Relaxed structures from a DFT study of the reaction Si-O + NH3 → Si-NH2 + H-O of one molecule with one Si-O bond in amorphous MgSiO3

They can include metastable forms, forms that only their symmetry keeps from distorting, and reference structures, such as a clean host or a free molecule. Many lattices were held, and may come from another functional. Learned potentials proposed many of the starting structures, and made any amorphous part.

A cell of the film after the reaction (3 H, 22 Mg, 1 N, 66 O and 22 Si atoms), relaxed in r2SCAN+rVV10:
114
Lattice="10.9693 -0.3859 0.3161 -0.3975 10.651 0.1756 0.3223 0.1796 11.1944" pbc="T T T"
Mg 0.735 8.448 0.422
O 1.787 10.048 0.436
Mg 5.124 6.97 0.632
O 9.288 5.904 0.707
O 1.322 6.647 0.842
O 1.076 1.921 0.851
O 9.395 0.896 0.978
O 7.973 3.565 1.136
O 3.858 8.468 1.074
Si 1.727 3.424 1.306
O 6.703 8.528 1.341
Mg 4.513 1.971 1.558
O 6.393 1.481 1.782
O 10.304 8.751 1.844
Mg 8.658 9.725 1.927
Mg 1.783 0.266 2.084
O 3.134 3.336 2.08
Mg 10.566 5.332 2.23
O 0.673 4.103 2.335
O 4.703 6.335 2.564
O 3.596 0.638 2.725
Si 7.794 3.688 2.807
Mg 3.123 7.853 2.87
Si -0.135 8.63 3.005
O 1.43 9.003 2.973
O 6.341 4.339 3.089
Si 6.926 0.939 3.19
Mg 6.207 8.567 3.231
O 8.96 4.617 3.321
O 7.349 10.216 3.308
O 0.455 1.222 3.474
O 10.404 6.732 3.556
O 7.886 2.245 3.666
Mg 3.295 4.76 3.661
Si 5.745 5.765 3.702
O 4.423 9.048 3.829
Si 4.353 -0.084 3.955
Mg 0.775 3.055 4.004
O 6.929 6.85 3.95
O 2.357 6.473 4.112
O 9.871 9.197 4.232
O 5.721 0.793 4.263
Mg 8.745 6.233 4.439
Si 10.645 -0.094 4.849
O 2.538 3.352 4.806
O 4.849 5.343 4.973
Si 1.669 6.782 5.525
O 3.036 10.553 5.469
O 9.276 0.305 5.625
Mg 8.5 2.073 5.594
O 10.264 2.947 5.571
O 0.601 7.956 5.641
H 9.998 7.665 5.821
O 0.343 10.544 5.877
O 0.905 5.34 5.989
O 9.337 5.333 6.134
O 9.006 7.719 6.084
Si 2.216 0.205 6.283
O 4.669 2.555 6.305
Si 3.095 3.018 6.287
Si 10.437 4.236 6.487
O 2.212 1.728 6.8
O 2.684 6.908 6.837
Mg 4.553 5.695 6.91
O 7.219 2.405 7.009
Mg 8.381 9.466 7.019
H 7.497 4.569 7.162
O 3.034 4.264 7.284
N 7.392 5.548 7.386
Si 8.75 6.563 7.356
Mg 0.191 8.73 7.39
Si 5.719 2.803 7.514
O 1.888 9.807 7.71
Mg 1.637 5.345 7.871
O 5.119 7.521 7.859
O 6.617 9.864 7.877
O 10.517 3.754 8.079
Mg 3.329 8.358 8.066
H 6.772 5.632 8.172
O 10.139 6.655 8.231
O 7.847 7.762 8.192
O 5.438 4.218 8.259
O 9.776 9.696 8.395
Si 6.358 8.356 8.456
Mg 7.35 0.912 8.637
O 5.536 1.647 8.716
Si 9.715 3.31 9.443
O 3.053 1.793 9.549
O 8.579 2.204 9.484
O 1.527 6.299 9.512
Mg 1.891 10.713 9.549
O 3.471 9.336 9.73
O 0.235 8.765 9.813
Si 10.082 9.552 9.948
O 0.347 0.632 9.98
Si 4.543 1.808 10.038
O 9.059 4.715 9.958
Mg 10.55 6.424 10.106
O 6.263 8.349 10.118
Mg 5.33 4.76 10.172
O 7.35 0.183 10.507
O 10.863 2.855 10.511
O 4.029 6.172 10.687
O 5.127 3.021 10.943
Si 2.422 5.992 10.856
O 8.837 9.161 10.894
O 4.818 0.585 11.141
O 2.172 4.406 11.121
Si 7.196 9.314 11.06
O 6.866 5.694 11.17
Si 3.653 9.778 11.277
Si 11.052 1.487 11.372
Mg 7.949 1.801 11.44
Si 8.367 5.164 11.405

A cell of the film with the gas or its products, at a minimum along the reaction's path (3 H, 22 Mg, 1 N, 66 O and 22 Si atoms), relaxed in r2SCAN+rVV10:
114
Lattice="10.9945 -0.0301 -0.0708 -0.03 10.5955 -0.1813 -0.0711 -0.1812 11.2351" pbc="T T T"
O 2.605 8.322 -0.112
Mg 2.617 1.571 0.045
Si 1.12 4.579 0.136
O 4.17 3.766 0.173
O 4.029 0.047 0.299
Mg 6.722 1.429 0.487
Si 9.451 3.453 0.562
O 8.314 4.587 0.793
Si 3.353 9.381 0.878
O 10.9 3.982 1.036
O 10.302 9.625 0.956
O 8.455 7.229 1.148
O 9.005 1.998 1.182
O 2.013 5.485 1.172
O 6.868 10.315 1.267
O 6.179 5.803 1.394
O 4.661 8.622 1.636
Si 4.294 3.287 1.724
Si 7.764 5.929 1.671
O 3.025 2.264 1.907
Mg 8.571 9.001 1.886
O 5.751 2.533 2.019
O 2.37 9.945 2.03
Mg 4.58 6.554 2.093
Si 5.892 9.599 2.304
Mg 0.498 10.221 2.509
O 4.172 4.568 2.661
Si 1.711 5.998 2.716
O 0.447 7.044 2.69
Si 9.449 1.532 2.787
O 0.067 1.568 2.892
Mg 3.436 0.758 3.074
O 8.958 0.062 3.238
Mg 5.974 4.714 3.293
O 7.863 5.467 3.276
O 2.985 6.921 3.276
O 6.803 8.702 3.253
O 5.247 0.142 3.495
O 8.583 2.626 3.574
Mg 6.725 1.721 3.695
Mg 1.265 2.867 3.695
O 1.46 4.775 3.689
O 9.153 7.949 3.815
Si 10.723 7.616 3.959
O 5.35 6.453 4.143
O 0.396 9.198 4.239
Mg 7.289 7.151 4.39
O 2.493 1.56 4.521
O 6.299 3.426 4.742
Si 3.909 6.983 4.737
Mg 8.439 4.147 4.763
Mg 8.462 9.695 4.797
Mg 5.506 9.912 5.208
O 0.049 6.675 5.282
O 4.096 8.485 5.266
O 7.307 0.732 5.47
O 0.456 3.355 5.567
Mg 1.349 5.173 5.667
O 3.17 6.069 5.845
O 10.878 0.752 5.876
Si 3.207 1.667 5.949
O 7.019 8.645 5.861
Si 0.214 9.765 5.856
O 3.95 3.14 6.021
O 8.095 5.908 6.014
Si 5.524 3.436 6.168
O 9.809 9.047 6.212
O 4.171 0.462 6.271
O 8.63 3.018 6.404
Si 0.449 2.146 6.619
Mg 9.742 7.114 6.601
Si 7.663 1.749 6.711
O 1.494 9.435 6.665
O 5.677 4.951 6.764
Mg 3.363 9.377 6.936
O 2.04 1.85 7.101
O 6.211 2.377 7.169
Si 7.083 5.645 7.273
Si 6.679 8.579 7.452
Mg 3.774 5.51 7.667
O 1.827 4.773 7.843
O 10.424 5.763 7.839
O 5.331 9.375 7.776
O 6.534 7.023 7.868
O 8.271 0.997 8.006
O 10.883 2.521 8.011
Mg 9.489 3.936 7.984
O 7.949 9.045 8.363
O 7.778 4.819 8.451
Mg 2.432 3.048 8.673
Si 0.851 5.787 8.671
O 1.763 7.133 8.7
O 4.228 3.998 8.834
O 2.973 9.446 8.927
Si 8.036 -0.073 9.21
H 4.433 7.687 9.243
N 4.409 6.673 9.364
Mg 4.714 -0.141 9.585
Si 1.899 8.483 9.606
O 3.808 1.672 9.652
H 5.346 6.406 9.654
Mg 10.738 1.803 9.774
O 0.335 8.863 9.836
O 6.707 0.191 10.048
Si 4.703 3.012 9.997
O 9.451 0.065 10.057
H 3.782 6.475 10.144
O 9.318 3.134 10.174
Mg 7.504 4.143 10.177
O 0.531 5.408 10.221
O 6.25 2.762 10.349
O 1.549 3.096 10.523
Si 10.661 9.944 10.74
O 0.749 0.617 11.017

A cell of the film with the gas or its products, at a minimum along the reaction's path (3 H, 22 Mg, 1 N, 66 O and 22 Si atoms), relaxed in r2SCAN+rVV10:
114
Lattice="10.9945 -0.0301 -0.0708 -0.03 10.5955 -0.1813 -0.0711 -0.1812 11.2351" pbc="T T T"
O 2.605 8.409 -0.115
Mg 2.537 1.551 0.015
Si 1.176 4.623 0.139
O 3.998 0.103 0.202
O 4.274 3.888 0.294
Mg 6.674 1.376 0.445
Si 9.507 3.481 0.572
O 8.348 4.588 0.85
Si 3.389 9.456 0.87
O 10.353 9.576 0.927
O 10.941 4.07 1.032
O 9.103 2.017 1.182
O 2.106 5.545 1.167
O 8.318 7.214 1.168
Mg 4.264 5.872 1.269
O 6.923 10.318 1.287
O 6.157 5.672 1.588
O 4.687 8.765 1.62
O 3.07 2.163 1.85
Si 4.357 3.148 1.78
Si 7.738 5.885 1.766
Mg 8.577 8.998 1.872
O 5.803 2.402 1.963
O 2.368 10.005 2.006
Si 5.908 9.631 2.327
Mg 0.495 10.229 2.49
Si 1.778 6.082 2.723
O 0.548 7.163 2.704
Si 9.507 1.55 2.784
O 4.16 4.374 2.776
O 0.127 1.594 2.894
O 9.039 0.065 3.207
Mg 3.425 0.739 3.156
O 3.159 6.857 3.16
O 6.822 8.775 3.324
Mg 5.884 4.865 3.431
O 7.904 5.479 3.374
O 5.278 0.193 3.525
O 8.636 2.623 3.595
Mg 6.771 1.713 3.663
Mg 1.257 2.948 3.687
O 1.415 4.854 3.654
O 9.174 7.984 3.76
Si 10.741 7.685 3.953
O 0.395 9.27 4.254
Mg 7.294 7.177 4.434
O 2.543 1.738 4.527
O 5.449 6.424 4.471
O 6.298 3.372 4.737
Si 3.955 7.007 4.669
Mg 8.423 9.688 4.735
Mg 8.451 4.134 4.788
O 4.029 8.536 5.179
Mg 5.488 9.917 5.208
O 0.016 6.747 5.285
O 7.387 0.734 5.471
O 0.411 3.43 5.558
Mg 1.276 5.257 5.623
O 3.104 6.109 5.744
O 10.862 0.83 5.892
O 6.999 8.637 5.877
Si 0.173 9.836 5.859
Si 3.198 1.748 5.981
O 8.104 5.99 6.129
O 4.125 0.505 6.234
O 3.993 3.198 6.197
Si 5.612 3.346 6.195
O 9.761 9.12 6.194
O 8.617 3.046 6.483
Si 0.428 2.23 6.622
Mg 9.739 7.198 6.639
Si 7.731 1.703 6.74
O 1.432 9.481 6.693
O 5.758 4.833 6.825
Mg 3.313 9.385 6.88
O 2.015 1.925 7.11
O 6.248 2.263 7.199
Mg 3.769 5.21 7.33
Si 7.048 5.701 7.343
Si 6.552 8.544 7.43
O 5.283 9.47 7.683
O 1.84 4.76 7.793
O 10.515 5.866 7.845
O 6.226 7.001 7.843
O 8.352 0.92 8.032
O 10.868 2.605 8.021
Mg 9.511 4.079 8.011
O 7.838 8.924 8.376
O 7.81 4.978 8.552
Mg 2.378 3.074 8.745
Si 0.952 5.825 8.661
O 1.954 7.109 8.73
O 2.95 9.517 8.878
O 4.212 4.242 8.984
Si 7.938 10.41 9.012
Mg 4.656 -0.071 9.512
Mg 10.401 1.626 9.594
O 3.807 1.818 9.641
Si 1.951 8.506 9.588
O 0.356 8.817 9.78
H 4.832 5.876 9.928
O 6.645 0.181 9.994
O 9.357 -0.096 10.073
Si 4.697 3.137 10.051
O 9.312 3.16 10.183
Mg 7.525 4.183 10.235
O 0.598 5.431 10.202
O 6.246 2.81 10.329
H 4.238 7.356 10.27
O 1.688 3.163 10.607
N 4.78 6.59 10.661
Si 10.665 9.884 10.697
H 5.719 6.95 10.848
O 0.644 0.649 10.863

A cell of the film after the reaction (3 H, 22 Mg, 1 N, 66 O and 22 Si atoms), relaxed in r2SCAN+rVV10:
114
Lattice="10.9945 -0.0301 -0.0708 -0.03 10.5955 -0.1813 -0.0711 -0.1812 11.2351" pbc="T T T"
O 2.732 8.211 -0.098
Mg 2.534 1.492 0.085
O 3.937 0.02 0.23
Si 1.051 4.586 0.22
O 4.178 3.972 0.395
Mg 6.78 1.484 0.504
Si 9.365 3.515 0.628
O 8.172 4.579 0.901
Si 3.364 9.361 0.895
O 10.285 9.512 0.878
O 10.797 4.106 1.13
O 9.005 1.985 1.152
O 8.231 7.207 1.196
O 2 5.489 1.262
O 6.888 10.352 1.339
Mg 4.092 5.849 1.499
O 5.986 5.799 1.661
O 4.668 8.703 1.657
Si 4.307 3.148 1.844
Si 7.59 5.905 1.791
O 3.065 2.118 1.865
Mg 8.521 8.979 1.868
O 5.779 2.462 1.997
O 2.291 9.907 2
Si 5.854 9.636 2.341
Mg 0.382 10.168 2.493
Si 9.442 1.497 2.744
Si 1.639 6.05 2.803
O 0.417 7.122 2.765
O 0.064 1.594 2.86
O 4.081 4.33 2.895
O 9.105 -0.015 3.192
Mg 3.287 0.695 3.181
O 3.044 6.825 3.22
O 7.777 5.485 3.417
O 6.738 8.8 3.384
O 5.158 0.2 3.484
O 8.515 2.55 3.512
Mg 5.793 4.903 3.516
Mg 6.631 1.741 3.682
Mg 1.094 2.941 3.785
O 1.297 4.837 3.752
O 9.073 7.965 3.814
Si 10.629 7.65 4.029
O 0.351 9.206 4.3
O 2.478 1.814 4.527
O 5.343 6.444 4.57
Mg 7.217 7.191 4.557
Mg 8.331 4.014 4.721
Si 3.835 7.004 4.738
Mg 8.376 9.695 4.726
O 6.282 3.461 4.821
Mg 5.438 9.957 5.143
O 10.876 6.682 5.291
O 3.965 8.527 5.266
O 7.262 0.715 5.372
O 0.345 3.401 5.666
Mg 1.159 5.245 5.719
O 2.994 6.103 5.814
O 10.899 0.782 5.862
O 6.941 8.748 5.892
Si 0.143 9.789 5.901
Si 3.168 1.804 5.965
O 4.057 0.523 6.127
O 3.977 3.23 6.235
O 9.71 9.119 6.233
O 8.706 2.835 6.283
Si 5.607 3.426 6.298
O 7.931 6.247 6.462
Si 7.681 1.641 6.663
Si 0.41 2.152 6.678
H 5.185 7.076 6.821
Mg 9.646 7.215 6.771
O 1.387 9.437 6.766
Mg 3.276 9.494 6.909
O 5.645 4.883 7.002
O 2.017 1.907 7.142
O 6.236 2.245 7.173
Mg 3.628 5.095 7.372
Si 6.497 8.759 7.424
Si 6.988 5.691 7.716
N 5.756 7.174 7.67
O 5.328 9.797 7.686
Mg 9.537 3.942 7.785
O 1.72 4.66 7.838
O 8.26 0.778 7.91
O 10.456 5.82 7.902
O 10.836 2.465 8.082
O 7.753 4.335 8.198
H 5.138 7.176 8.487
O 7.737 8.877 8.486
Si 0.891 5.761 8.719
O 1.963 6.994 8.739
Mg 2.331 3.026 8.836
O 3.061 9.372 8.903
O 4.045 4.256 9.086
Si 7.995 -0.169 9.207
O 7.102 6.137 9.446
Mg 4.683 -0.019 9.614
Si 2.045 8.371 9.62
Mg 10.553 1.745 9.83
O 3.776 1.843 9.784
H 7.092 7.026 9.827
O 0.461 8.74 9.831
O 9.451 -0.106 9.977
O 6.732 0.251 10.08
Mg 7.526 4.27 10.099
Si 4.64 3.214 10.157
O 9.292 3.187 10.256
O 0.566 5.424 10.278
O 6.19 2.914 10.416
O 1.497 3.083 10.682
Si 10.692 9.818 10.673
O 0.693 0.559 10.948

A cell of the film after the gas was taken out (22 Mg, 66 O and 22 Si atoms), relaxed in r2SCAN+rVV10:
110
Lattice="10.9945 -0.0301 -0.0708 -0.03 10.5955 -0.1813 -0.0711 -0.1812 11.2351" pbc="T T T"
O 2.772 8.273 -0.109
Mg 2.626 1.571 0.029
Si 1.136 4.57 0.124
O 4.158 3.761 0.208
O 4.063 0.074 0.267
Mg 6.721 1.446 0.472
Si 9.454 3.449 0.549
O 8.334 4.587 0.833
Si 3.427 9.398 0.869
O 10.347 9.587 0.912
O 10.907 3.976 1.014
O 9.016 1.992 1.17
O 2.007 5.489 1.165
O 8.449 7.219 1.182
O 6.889 10.372 1.319
O 6.193 5.772 1.421
Si 4.291 3.27 1.749
Si 7.773 5.917 1.717
O 4.717 8.655 1.661
O 3.026 2.242 1.912
Mg 8.602 9.004 1.876
O 5.756 2.533 2.022
Mg 4.558 6.533 2.02
O 2.397 9.949 1.994
Si 5.92 9.632 2.349
Mg 0.507 10.207 2.485
O 4.16 4.554 2.684
Si 1.704 6.016 2.7
O 0.446 7.067 2.692
Si 9.468 1.523 2.774
O 0.087 1.569 2.858
Mg 3.422 0.753 3.109
O 9.023 0.039 3.224
O 2.991 6.937 3.232
Mg 5.955 4.724 3.324
O 7.861 5.456 3.325
O 6.843 8.748 3.298
O 5.243 0.16 3.532
O 8.596 2.601 3.583
Mg 6.725 1.711 3.678
Mg 1.242 2.892 3.665
O 1.44 4.797 3.675
O 9.151 7.944 3.816
Si 10.719 7.628 3.964
O 5.347 6.469 4.138
O 0.398 9.208 4.244
Mg 7.278 7.157 4.413
O 2.482 1.637 4.516
O 6.281 3.39 4.747
Si 3.9 7.007 4.698
Mg 8.441 4.116 4.791
Mg 8.434 9.675 4.77
O 0.023 6.687 5.291
O 4.079 8.498 5.259
Mg 5.502 9.939 5.276
O 7.312 0.723 5.461
O 0.386 3.373 5.542
Mg 1.294 5.183 5.639
O 3.135 6.075 5.778
O 10.859 0.771 5.872
O 7.014 8.606 5.879
Si 0.192 9.784 5.858
Si 3.163 1.705 5.958
O 3.94 3.163 6.11
O 8.042 5.967 6.093
O 4.11 0.486 6.242
Si 5.538 3.381 6.184
O 9.784 9.07 6.207
O 8.587 3.022 6.464
Si 0.398 2.179 6.615
Mg 9.718 7.146 6.62
Si 7.666 1.705 6.73
O 1.461 9.444 6.686
O 5.672 4.891 6.781
Mg 3.337 9.399 6.922
O 1.991 1.884 7.099
O 6.2 2.313 7.19
Si 7.002 5.694 7.328
Mg 3.731 5.387 7.499
Si 6.602 8.555 7.451
O 5.358 9.524 7.675
O 1.807 4.726 7.769
O 10.471 5.827 7.851
O 6.224 7.016 7.857
O 8.283 0.886 7.977
O 10.831 2.547 8.008
Mg 9.457 3.993 8.047
O 7.888 8.918 8.399
O 7.759 4.941 8.518
Mg 2.426 3.051 8.688
Si 0.914 5.776 8.653
O 1.992 7.018 8.727
O 4.194 4.178 8.939
O 3.037 9.426 8.908
Si 8.05 -0.172 9.198
Mg 4.739 -0.114 9.549
O 3.832 1.746 9.596
Si 2.054 8.399 9.621
Mg 10.68 1.751 9.742
O 0.472 8.745 9.855
O 9.503 -0.064 9.987
Si 4.695 3.091 10.014
O 6.75 0.177 10.055
O 9.29 3.142 10.163
Mg 7.45 4.255 10.246
O 0.56 5.387 10.191
O 6.246 2.813 10.338
O 1.562 3.082 10.525
Si 10.737 9.859 10.687
O 0.774 0.577 10.935

A cell of the film with the gas or its products, at a minimum along the reaction's path (3 H, 22 Mg, 1 N, 66 O and 22 Si atoms), relaxed in r2SCAN+rVV10:
114
Lattice="10.9945 -0.0301 -0.0708 -0.03 10.5955 -0.1813 -0.0711 -0.1812 11.2351" pbc="T T T"
O 2.775 8.234 -0.123
O 4.262 10.417 -0.096
Mg 2.319 1.597 0.071
Si 1.276 4.681 0.191
Mg 5.94 0.909 0.44
O 4.116 4.045 0.355
Si 9.655 3.484 0.637
Si 3.571 9.308 0.815
O 8.416 4.526 0.898
O 0.004 4.281 1.137
O 10.445 9.541 1.121
O 2.187 5.571 1.284
O 8.492 7.127 1.295
O 6.859 10.117 1.281
O 9.51 2.05 1.382
H 7.623 2.132 1.528
O 4.675 1.832 1.704
H 6.29 3.049 1.715
O 6.234 5.623 1.652
Mg 4.362 5.981 1.684
O 4.718 8.531 1.728
O 2.333 2.64 1.819
Si 3.846 3.212 1.761
Si 7.831 5.822 1.848
O 2.586 10.089 1.868
Mg 8.615 8.936 1.963
N 7.042 2.6 2.228
Si 5.975 9.415 2.423
H 7.706 3.309 2.545
Mg 0.778 10.035 2.567
Si 1.788 6.023 2.832
O 0.62 7.164 2.842
O 4.244 4.267 2.879
Si 9.7 1.462 2.973
Mg 3.724 0.791 3.079
O 0.282 1.266 3.18
O 8.814 0.129 3.309
O 3.201 6.758 3.274
O 6.941 8.525 3.31
Mg 1.358 2.857 3.535
O 7.993 5.327 3.453
Mg 5.997 4.639 3.604
O 5.436 -0.023 3.676
O 1.416 4.792 3.758
O 9.041 2.598 3.884
O 9.226 7.911 3.9
Mg 7.14 1.448 3.968
Si 10.787 7.639 4.096
O 2.754 1.77 4.447
O 0.416 9.234 4.363
O 5.496 6.29 4.506
Mg 7.369 7.013 4.518
O 6.289 3.068 4.845
Si 4.016 6.88 4.771
Mg 8.426 9.553 4.856
Mg 9.066 4.103 5.046
O 4.033 8.408 5.27
O 0.064 6.684 5.416
Mg 5.434 9.82 5.398
O 0.188 3.5 5.667
Mg 1.328 5.179 5.733
O 7.539 0.597 5.757
O 3.172 5.973 5.821
O 6.993 8.499 5.905
Si 0.142 9.847 5.945
O 10.768 0.825 5.978
Si 3.22 1.713 5.974
O 4.055 0.423 6.336
Si 5.692 3.17 6.323
O 8.208 5.898 6.271
O 9.772 9.065 6.3
O 4.066 3.092 6.354
Si 0.34 2.244 6.671
O 8.69 2.983 6.725
Mg 9.781 7.152 6.782
O 1.403 9.537 6.778
O 5.866 4.691 6.87
Mg 3.246 9.262 6.928
Si 7.84 1.627 6.977
O 1.962 1.968 6.991
O 6.323 2.134 7.395
Mg 3.855 5.091 7.4
Si 7.117 5.571 7.454
Si 6.549 8.411 7.462
O 5.259 9.335 7.639
O 1.855 4.742 7.819
O 6.253 6.874 7.899
O 10.524 5.817 7.998
O -0.048 2.577 8.216
O 8.504 0.875 8.296
Mg 9.572 4.033 8.291
O 7.823 8.852 8.393
O 1.963 7.15 8.636
Mg 2.28 3.004 8.743
O 7.813 4.869 8.714
Si 1.015 5.827 8.706
O 2.886 9.533 8.912
O 4.199 4.149 9.025
Si 7.913 10.277 9.151
Mg 4.601 -0.107 9.367
Mg 10.22 1.44 9.557
Si 2.001 8.439 9.646
O 3.685 1.774 9.819
O 6.554 0.104 9.946
O 0.421 8.716 9.989
O 9.234 10.259 10.116
Si 4.574 3.127 10.188
O 9.343 3.069 10.268
O 0.792 5.572 10.291
Mg 7.452 3.986 10.362
O 6.081 2.703 10.571
O 1.616 3.209 10.575
Si 10.662 9.792 10.845
O 0.541 0.602 10.864

A cell of the film with the gas or its products, at a minimum along the reaction's path (3 H, 22 Mg, 1 N, 66 O and 22 Si atoms), relaxed in r2SCAN+rVV10:
114
Lattice="10.9945 -0.0301 -0.0708 -0.03 10.5955 -0.1813 -0.0711 -0.1812 11.2351" pbc="T T T"
O 2.749 8.37 -0.075
O 4.146 0.082 0.035
O 3.946 3.902 0.14
Mg 2.266 1.529 0.324
Si 1.182 4.567 0.256
Mg 5.971 1.081 0.358
Si 9.521 3.525 0.552
O 8.338 4.643 0.659
O 6.245 5.974 0.787
Si 3.535 9.5 0.787
O 10.878 4.218 1.123
O 8.568 7.285 1.123
O 10.488 9.523 1.156
O 2.107 5.481 1.285
O 6.843 10.332 1.274
O 9.369 2.117 1.393
Si 7.742 6.003 1.482
O 4.799 1.962 1.747
H 7.574 2.274 1.714
Si 3.939 3.333 1.656
H 6.34 3.279 1.75
O 4.702 8.715 1.681
Mg 8.635 9.019 1.938
O 2.576 10.303 1.856
O 2.47 2.69 1.974
Mg 4.732 6.42 1.956
N 7.053 2.881 2.353
Si 5.977 9.583 2.384
H 7.753 3.598 2.546
O 4.49 4.503 2.599
Mg 0.772 10.121 2.591
Si 1.791 5.996 2.802
O 0.59 7.108 2.801
Si 9.671 1.579 2.966
Mg 3.76 1.009 3.093
O 0.26 1.363 3.14
O 7.614 5.533 3.066
O 6.919 8.577 3.163
O 8.806 0.227 3.327
O 3.15 6.814 3.29
Mg 1.382 2.89 3.603
O 5.438 0.059 3.703
Mg 6.008 4.514 3.774
O 1.5 4.805 3.82
O 9.212 7.934 3.845
O 9.073 2.714 3.943
Mg 7.135 1.494 3.985
Si 10.77 7.613 4.037
O 5.44 6.348 4.314
Mg 7.357 7.069 4.339
O 0.415 9.209 4.336
O 2.797 1.864 4.543
Si 3.979 6.888 4.784
O 6.102 2.895 4.901
Mg 8.467 9.588 4.868
Mg 9.329 4.013 5.311
O 4.026 8.411 5.271
O 0.055 6.644 5.353
Mg 5.426 9.836 5.387
O 0.276 3.452 5.732
O 7.582 0.614 5.786
Mg 1.384 5.191 5.774
O 7.003 8.507 5.813
O 3.249 5.946 5.895
Si 0.154 9.777 5.937
O 10.77 0.76 5.97
Si 3.242 1.718 6.069
O 8.296 5.815 6.192
O 9.786 8.995 6.29
O 4.078 0.416 6.37
Si 5.681 3.09 6.424
O 4.06 3.075 6.581
Si 0.352 2.154 6.703
O 5.969 4.654 6.725
O 8.756 2.927 6.846
Mg 9.848 7.076 6.778
O 1.407 9.432 6.768
Mg 3.263 9.239 6.923
O 1.943 1.831 7.035
Si 7.878 1.581 7.054
Si 7.18 5.54 7.382
Si 6.568 8.392 7.38
O 6.374 2.101 7.491
Mg 3.979 5.08 7.548
O 5.286 9.321 7.585
O 6.258 6.84 7.727
O 10.688 5.673 7.887
O 2.062 4.605 8.034
O 8.541 0.781 8.334
O -0.007 2.482 8.256
O 7.822 8.79 8.356
Mg 9.546 3.981 8.509
O 7.834 4.961 8.723
O 2.023 7.051 8.747
Mg 2.022 2.761 8.838
Si 1.101 5.707 8.77
O 2.912 9.48 8.885
O 4.917 4.467 9.163
Si 7.905 10.191 9.172
Mg 4.594 -0.034 9.27
O 3.783 1.937 9.407
Mg 10.22 1.353 9.613
Si 2.008 8.418 9.651
O 6.53 0.026 9.928
O 0.406 8.637 9.959
Si 4.677 3.146 10.06
O 9.458 2.993 10.229
O 9.216 10.147 10.159
O 0.7 5.414 10.303
Mg 6.745 4.641 10.381
O 6.122 2.704 10.646
O 1.506 3.037 10.703
O 0.567 0.495 10.874
Si 10.667 9.699 10.855

A cell of the film with the gas or its products, at a minimum along the reaction's path (3 H, 22 Mg, 1 N, 66 O and 22 Si atoms), relaxed in r2SCAN+rVV10:
114
Lattice="10.9945 -0.0301 -0.0708 -0.03 10.5955 -0.1813 -0.0711 -0.1812 11.2351" pbc="T T T"
Mg 2.464 1.517 0.136
Si 1.297 4.901 0.169
O 4.119 0.063 0.326
O 4.059 3.892 0.387
Si 9.636 4.072 0.373
Mg 6.012 1.048 0.476
O 10.812 5.059 0.762
Si 3.359 9.362 0.842
O 10.033 2.577 0.878
O 8.162 4.533 0.856
O 10.198 9.515 0.893
O 8.365 7.11 1.296
O 2.205 5.594 1.365
O 6.786 10.147 1.361
O 6.039 5.735 1.596
O 4.584 8.52 1.622
Si 7.622 5.841 1.817
Mg 4.21 6.154 1.751
O 2.892 2.158 1.949
Si 4.158 3.169 1.872
Mg 8.493 8.894 1.905
O 2.274 9.887 1.934
H 8.012 0.933 1.953
O 5.534 2.289 2.011
H 7.746 2.56 2.03
Si 5.785 9.4 2.399
N 8.201 1.775 2.518
Si 9.895 2.249 2.492
Mg 0.275 10.011 2.576
O 4.11 4.389 2.884
Si 1.743 5.983 2.925
O 0.463 6.989 2.906
O 0.138 1.354 2.959
Mg 3.216 0.658 3.186
O 9.199 10.103 3.333
O 9.99 3.556 3.385
O 7.77 5.327 3.4
O 3.077 6.862 3.353
O 6.736 8.57 3.366
O 5.089 -0.034 3.545
Mg 5.857 4.735 3.528
H 8.995 0.433 3.593
Mg 6.448 1.509 3.682
O 1.528 4.721 3.84
Mg 1.018 2.864 3.981
O 9.113 7.668 4.101
Si 10.698 7.49 4.186
O 0.383 9.062 4.408
O 5.403 6.348 4.496
Mg 7.252 7.037 4.535
O 2.448 1.631 4.655
O 6.129 3.157 4.698
Mg 8.904 4.312 4.807
Si 3.942 6.951 4.814
Mg 8.415 9.453 5
O 4.035 8.47 5.307
Mg 5.453 9.834 5.296
O 7.359 0.642 5.409
O 0.031 6.539 5.506
O 0.389 3.361 5.84
Mg 1.375 5.113 5.782
O 3.137 6.05 5.883
O 10.803 0.748 5.991
O 6.942 8.551 5.993
Si 0.159 9.756 5.96
Si 3.142 1.652 6.097
Si 5.54 3.246 6.185
O 8.122 5.906 6.185
O 4.137 0.45 6.341
O 3.924 3.114 6.294
O 8.647 2.959 6.364
O 9.796 9.005 6.396
Si 7.72 1.649 6.669
O 1.467 9.521 6.738
Si 0.388 2.091 6.827
O 5.72 4.761 6.755
Mg 9.736 7.095 6.825
Mg 3.301 9.306 6.971
O 6.258 2.216 7.185
O 1.99 1.815 7.259
Si 7.011 5.584 7.341
Mg 3.82 5.17 7.447
Si 6.522 8.453 7.563
O 1.853 4.77 7.796
O 5.217 9.331 7.798
O 6.232 6.886 7.909
O 8.266 0.829 7.96
Mg 9.511 3.996 8.082
O 10.514 5.822 8.11
O 10.858 2.467 8.233
O 1.939 7.315 8.429
O 7.712 4.785 8.514
O 7.798 8.894 8.494
Si 1.074 5.937 8.62
Mg 2.222 3.078 8.846
O 2.853 9.704 8.927
O 4.138 4.225 9.08
Si 7.95 -0.163 9.223
Mg 4.595 -0.039 9.442
Si 1.928 8.559 9.518
O 3.621 1.824 9.79
O 0.322 8.765 9.801
O 6.592 0.177 9.999
O 9.343 0.006 10.104
Mg 10.565 1.887 10.098
O 9.326 3.531 10.053
Si 4.536 3.144 10.182
Mg 7.348 4.015 10.195
O 1.306 5.741 10.196
O 6.047 2.701 10.472
Si 10.61 9.847 10.695
O 1.379 3.226 10.761
O 0.693 0.522 10.967
O 2.624 8.171 10.988
